Relaxed surfaces of CaPd3O4 (Pm-3n)

Miller indices refer to the conventional cell with roughly a = 5.7 Å. A slab's termination, or an adsorbate's site, needn't be the most stable one. Unless it was free, the lattice is the bulk crystal's, which may come from another functional.

A (211) slab (8 Ca, 32 O and 24 Pd atoms), relaxed in r2SCAN:
64
Lattice="8.1479 0 0 0 9.9791 0 0 0 24.4284" pbc="T T F"
O 2.06 4.219 7.67
O 6.088 9.209 7.67
Pd 7.176 0.746 8.22
Pd 0.971 5.735 8.22
Ca 4.179 -0.001 8.71
Pd 2.034 2.527 8.711
O 4.077 2.501 8.665
Ca 3.969 4.989 8.71
O 4.071 7.49 8.665
Pd 6.114 7.516 8.711
O 0.015 2.427 8.787
O 8.133 7.417 8.787
Pd 7.121 4.075 9.233
Pd 1.026 9.064 9.233
O 2.072 0.757 9.766
O 6.076 5.747 9.766
O 6.107 0.832 9.935
O 2.041 5.822 9.935
Pd 5.081 2.522 10.409
Pd 3.067 7.511 10.409
Ca 0.037 1.655 11.05
O 4.063 4.158 11.001
Ca 8.111 6.645 11.05
O 4.085 9.147 11.001
Pd 2.028 4.147 11.095
O 0.017 4.15 11.128
Pd 6.12 9.136 11.095
O 8.131 9.14 11.128
Pd 3.064 0.819 11.568
Pd 5.084 5.808 11.568
O 2.045 2.46 12.228
O 6.119 2.529 12.2
O 6.103 7.45 12.228
O 2.029 7.519 12.2
Pd 7.138 4.171 12.86
Pd 1.01 9.16 12.86
O 4.091 0.839 13.3
Pd 6.102 0.843 13.334
Pd 2.046 5.833 13.334
O 4.057 5.829 13.3
O 8.137 0.832 13.428
Ca 4.111 3.334 13.379
O 0.011 5.821 13.428
Ca 4.037 8.324 13.379
Pd 1.007 2.468 14.019
Pd 7.141 7.457 14.019
O 2.033 4.157 14.493
O 6.115 9.147 14.493
O 6.146 4.232 14.663
O 2.002 9.222 14.663
Pd 3.048 0.915 15.196
Pd 5.1 5.905 15.196
O 4.089 2.562 15.641
O 4.059 7.552 15.641
Ca 8.043 0.001 15.719
Pd 6.108 2.463 15.717
Ca 0.105 4.99 15.719
Pd 2.04 7.452 15.717
O 0.003 2.489 15.764
O 8.145 7.478 15.764
Pd 3.103 4.244 16.208
Pd 5.045 9.234 16.208
O 6.134 0.77 16.759
O 2.014 5.76 16.759

A (211) slab with H added as an adsorbate (8 Ca, 1 H, 32 O and 24 Pd atoms), relaxed in r2SCAN with the first 34 atoms held:
65
Lattice="8.1479 0 0 0 9.9791 0 0 0 24.4284" pbc="T T F"
O 2.06 4.219 6.42
O 6.088 9.209 6.42
Pd 7.176 0.746 6.97
Pd 0.971 5.735 6.97
O 4.077 2.501 7.415
O 4.071 7.49 7.415
Ca 4.179 -0.001 7.46
O 0.015 2.427 7.537
Pd 2.034 2.527 7.461
Ca 3.969 4.989 7.46
O 8.133 7.417 7.537
Pd 6.114 7.516 7.461
Pd 7.121 4.075 7.983
Pd 1.026 9.064 7.983
O 2.072 0.757 8.516
O 6.076 5.747 8.516
O 6.107 0.832 8.685
O 2.041 5.822 8.685
Pd 5.081 2.522 9.159
Pd 3.067 7.511 9.159
Ca 0.037 1.655 9.8
Pd 2.028 4.147 9.845
O 4.063 4.158 9.751
Ca 8.111 6.645 9.8
O 4.085 9.147 9.751
Pd 6.12 9.136 9.845
O 0.017 4.15 9.878
O 8.131 9.14 9.878
Pd 3.064 0.819 10.318
Pd 5.084 5.808 10.318
O 2.045 2.46 10.978
O 6.119 2.529 10.95
O 6.103 7.45 10.978
O 2.029 7.519 10.95
Pd 7.144 4.166 11.603
Pd 1.013 9.163 11.606
O 4.054 5.826 12.045
O 4.088 0.839 12.054
Pd 6.097 0.834 12.093
Ca 4.102 3.33 12.127
Pd 2.046 5.832 12.08
Ca 4.05 8.326 12.118
O 8.136 0.832 12.182
O 0.007 5.827 12.176
Pd 1.009 2.472 12.772
Pd 7.132 7.473 12.772
O 2.033 4.158 13.246
O 6.121 9.161 13.291
O 6.147 4.219 13.401
O 1.998 9.23 13.419
Pd 3.061 0.91 13.976
Pd 5.111 5.883 13.974
O 4.102 2.578 14.427
O 4.039 7.52 14.36
Ca 8.063 9.954 14.415
Pd 6.121 2.524 14.48
O 8.146 2.504 14.524
Ca 0.109 5.015 14.452
Pd 2.026 7.464 14.475
O 8.136 7.499 14.524
Pd 3.106 4.263 14.967
Pd 4.932 9.124 15.039
O 2.003 5.773 15.522
O 6.136 0.761 15.638
H 5.931 1.044 16.533

A (211) slab with H added as an adsorbate (8 Ca, 1 H, 32 O and 24 Pd atoms), relaxed in r2SCAN with the first 34 atoms held:
65
Lattice="8.1479 0 0 0 9.9791 0 0 0 24.4284" pbc="T T F"
O 2.06 4.219 6.42
O 6.088 9.209 6.42
Pd 7.176 0.746 6.97
Pd 0.971 5.735 6.97
O 4.077 2.501 7.415
O 4.071 7.49 7.415
Ca 4.179 -0.001 7.46
O 0.015 2.427 7.537
Pd 2.034 2.527 7.461
Ca 3.969 4.989 7.46
O 8.133 7.417 7.537
Pd 6.114 7.516 7.461
Pd 7.121 4.075 7.983
Pd 1.026 9.064 7.983
O 2.072 0.757 8.516
O 6.076 5.747 8.516
O 6.107 0.832 8.685
O 2.041 5.822 8.685
Pd 5.081 2.522 9.159
Pd 3.067 7.511 9.159
Ca 0.037 1.655 9.8
Pd 2.028 4.147 9.845
O 4.063 4.158 9.751
Ca 8.111 6.645 9.8
O 4.085 9.147 9.751
Pd 6.12 9.136 9.845
O 0.017 4.15 9.878
O 8.131 9.14 9.878
Pd 3.064 0.819 10.318
Pd 5.084 5.808 10.318
O 2.045 2.46 10.978
O 6.119 2.529 10.95
O 6.103 7.45 10.978
O 2.029 7.519 10.95
Pd 7.136 4.171 11.612
Pd 1.006 9.15 11.619
O 4.05 5.832 12.043
O 4.081 0.84 12.053
Pd 6.089 0.842 12.078
Ca 4.114 3.339 12.131
Pd 2.041 5.838 12.088
Ca 4.013 8.324 12.136
O 8.133 0.834 12.159
O 8.139 5.825 12.216
Pd 1.023 2.464 12.75
Pd 7.067 7.459 12.766
O 2.057 4.147 13.239
O 6.09 9.154 13.246
O 6.144 4.217 13.422
O 1.992 9.211 13.457
Pd 3.043 0.908 13.972
Pd 5.1 5.874 13.99
Ca 8.052 0.141 14.423
O 4.089 2.562 14.4
Ca 0.147 4.828 14.42
O 4.063 7.543 14.402
O 0.013 2.489 14.512
Pd 6.099 2.465 14.485
Pd 2.086 7.461 14.565
O 8.113 7.574 14.605
Pd 3.118 4.238 14.986
Pd 5.028 9.241 14.98
H 7.601 7.401 15.407
O 6.135 0.769 15.529
O 1.996 5.743 15.547

A (211) slab with CO added as an adsorbate (1 C, 8 Ca, 33 O and 24 Pd atoms), relaxed in r2SCAN with the first 34 atoms held:
66
Lattice="8.1479 0 0 0 9.9791 0 0 0 24.4284" pbc="T T F"
O 2.06 4.219 6.42
O 6.088 9.209 6.42
Pd 7.176 0.746 6.97
Pd 0.971 5.735 6.97
O 4.077 2.501 7.415
O 4.071 7.49 7.415
Ca 4.179 -0.001 7.46
O 0.015 2.427 7.537
Pd 2.034 2.527 7.461
Ca 3.969 4.989 7.46
O 8.133 7.417 7.537
Pd 6.114 7.516 7.461
Pd 7.121 4.075 7.983
Pd 1.026 9.064 7.983
O 2.072 0.757 8.516
O 6.076 5.747 8.516
O 6.107 0.832 8.685
O 2.041 5.822 8.685
Pd 5.081 2.522 9.159
Pd 3.067 7.511 9.159
Ca 0.037 1.655 9.8
Pd 2.028 4.147 9.845
O 4.063 4.158 9.751
Ca 8.111 6.645 9.8
O 4.085 9.147 9.751
Pd 6.12 9.136 9.845
O 0.017 4.15 9.878
O 8.131 9.14 9.878
Pd 3.064 0.819 10.318
Pd 5.084 5.808 10.318
O 2.045 2.46 10.978
O 6.119 2.529 10.95
O 6.103 7.45 10.978
O 2.029 7.519 10.95
Pd 7.138 4.172 11.609
Pd 1.005 9.158 11.613
O 4.079 0.855 12.035
O 4.054 5.837 12.048
Pd 6.104 0.832 12.09
Ca 4.111 3.329 12.118
Pd 2.046 5.826 12.078
Ca 4.053 8.349 12.142
O 8.134 0.827 12.187
O 0.012 5.814 12.174
Pd 1.009 2.465 12.777
Pd 7.144 7.461 12.764
O 2.035 4.153 13.245
O 6.151 9.13 13.282
O 6.139 4.26 13.403
O 1.968 9.206 13.426
Pd 5.094 5.938 13.945
Pd 3.035 0.898 14.04
O 4.094 2.595 14.372
O 4.015 7.576 14.386
Pd 6.101 2.498 14.461
O 8.144 2.51 14.51
Ca 0.089 4.985 14.473
Pd 2.002 7.421 14.45
O 8.117 7.458 14.517
Ca 8.026 9.976 14.498
Pd 3.103 4.258 14.964
Pd 4.891 9.347 14.993
O 6.12 0.829 15.49
O 1.997 5.752 15.51
C 3.286 0.094 15.92
O 2.649 0.099 16.888

A (211) slab with CO added as an adsorbate (1 C, 8 Ca, 33 O and 24 Pd atoms), relaxed in r2SCAN with the first 34 atoms held:
66
Lattice="8.1479 0 0 0 9.9791 0 0 0 24.4284" pbc="T T F"
O 2.06 4.219 6.42
O 6.088 9.209 6.42
Pd 7.176 0.746 6.97
Pd 0.971 5.735 6.97
O 4.077 2.501 7.415
O 4.071 7.49 7.415
Ca 4.179 -0.001 7.46
O 0.015 2.427 7.537
Pd 2.034 2.527 7.461
Ca 3.969 4.989 7.46
O 8.133 7.417 7.537
Pd 6.114 7.516 7.461
Pd 7.121 4.075 7.983
Pd 1.026 9.064 7.983
O 2.072 0.757 8.516
O 6.076 5.747 8.516
O 6.107 0.832 8.685
O 2.041 5.822 8.685
Pd 5.081 2.522 9.159
Pd 3.067 7.511 9.159
Ca 0.037 1.655 9.8
Pd 2.028 4.147 9.845
O 4.063 4.158 9.751
Ca 8.111 6.645 9.8
O 4.085 9.147 9.751
Pd 6.12 9.136 9.845
O 0.017 4.15 9.878
O 8.131 9.14 9.878
Pd 3.064 0.819 10.318
Pd 5.084 5.808 10.318
O 2.045 2.46 10.978
O 6.119 2.529 10.95
O 6.103 7.45 10.978
O 2.029 7.519 10.95
Pd 7.137 4.172 11.609
Pd 1.01 9.162 11.609
O 4.093 0.837 12.046
Pd 6.102 0.844 12.079
Ca 4.103 3.338 12.121
Pd 2.046 5.833 12.1
O 4.059 5.83 12.054
Ca 4.036 8.325 12.126
O 8.14 0.84 12.179
O 0.012 5.824 12.176
Pd 1.015 2.475 12.776
Pd 7.142 7.465 12.765
O 6.112 9.15 13.239
O 2.054 4.16 13.298
O 6.135 4.235 13.404
O 1.998 9.221 13.409
Pd 5.104 5.922 13.942
Pd 3.034 0.909 13.95
O 4.079 2.568 14.362
O 4.048 7.559 14.392
Ca 8.04 0.007 14.467
O 0 2.494 14.513
Pd 6.109 2.462 14.458
Ca 0.076 4.989 14.454
Pd 2.029 7.459 14.463
O 8.139 7.5 14.508
Pd 3.098 4.24 15.048
Pd 5.034 9.243 14.952
O 6.126 0.776 15.505
O 1.923 5.779 15.522
C 4.04 4.416 16.646
O 4.603 4.562 17.622
